Relaxed point defects in Cu2ZnSiTe4 (I-4)

Each is one defect in a periodic cell, named by the atoms that it adds and removes. Nearby atoms may have rearranged, and its site needn't be the most stable one. Unless it was free, the lattice is the bulk crystal's, which may come from another functional.

One Cu vacancy (Cu15Si8Te32Zn8), relaxed in r2SCAN+rVV10:
63
Lattice="-11.9094 0 0 0 -11.9094 0 17.8641 17.8641 11.8098" pbc="T T T"
Si -8.935 -8.967 0.021
Si -2.974 -8.897 0.021
Cu -5.956 -5.947 0.007
Si -8.95 -2.982 0.007
Si -2.959 -2.972 0.007
Cu -5.953 -0.008 0.007
Cu -0.041 -6.022 0.055
Cu 0.041 0.067 0.055
Te -1.411 -7.622 1.542
Te -7.417 -7.481 1.462
Te -4.476 -4.426 1.468
Te 1.456 -4.448 1.468
Te -7.433 -1.529 1.468
Te -1.456 -1.507 1.468
Te -4.493 1.527 1.462
Te 1.411 1.667 1.542
Zn -2.923 -5.991 2.903
Cu 0 -2.977 2.947
Zn 2.923 0.036 2.903
Zn 2.941 -6.009 3.002
Cu -5.955 -2.977 2.952
Zn -2.941 0.055 3.002
Cu -5.955 2.977 2.957
Te 4.506 -4.456 4.437
Te -1.451 -4.439 4.443
Te -4.506 -1.499 4.437
Te 1.451 -1.516 4.443
Te 4.484 1.521 4.437
Te -1.31 1.566 4.363
Te -4.484 4.433 4.437
Te 1.31 4.388 4.363
Cu -2.91 2.937 5.85
Cu 2.91 3.018 5.85
Cu -2.985 -2.979 5.898
Cu 2.985 -2.976 5.898
Si -0.035 0.003 5.884
Si 5.95 0.018 5.898
Si 5.96 5.936 5.898
Si 0.035 5.952 5.884
Te 7.492 1.462 7.348
Te 4.418 4.493 7.348
Te 1.507 1.44 7.351
Te 10.402 4.515 7.351
Te 1.527 7.409 7.37
Te 7.464 7.396 7.366
Te 4.445 10.468 7.366
Te 10.383 10.455 7.37
Zn 11.909 2.977 8.844
Zn 5.955 2.977 8.857
Cu 8.933 5.945 8.853
Cu 2.987 5.956 8.861
Zn 5.955 8.932 8.871
Zn 11.909 8.932 8.857
Cu 2.976 11.919 8.853
Cu 8.922 11.908 8.861
Te 13.446 4.487 10.348
Te 10.386 7.405 10.345
Te 13.433 10.459 10.345
Te 10.373 13.377 10.348
Te 7.47 4.514 10.367
Te 4.417 7.425 10.364
Te 7.492 10.439 10.364
Te 4.439 13.35 10.367
